Relaxed crystal structures

SiSeS (P21/c), relaxed in r2SCAN:
{"group": "P2_1/c", "cell": {"a": 6.925, "b": 7.84, "c": 6.221, "beta": 107.75}, "sites": [["Si", "4e", 0.1207, 0.1318, 0.1174], ["Se", "4e", 0.2574, 0.1351, 0.5019], ["S", "4e", 0.2019, 0.612, 0.5156]]}
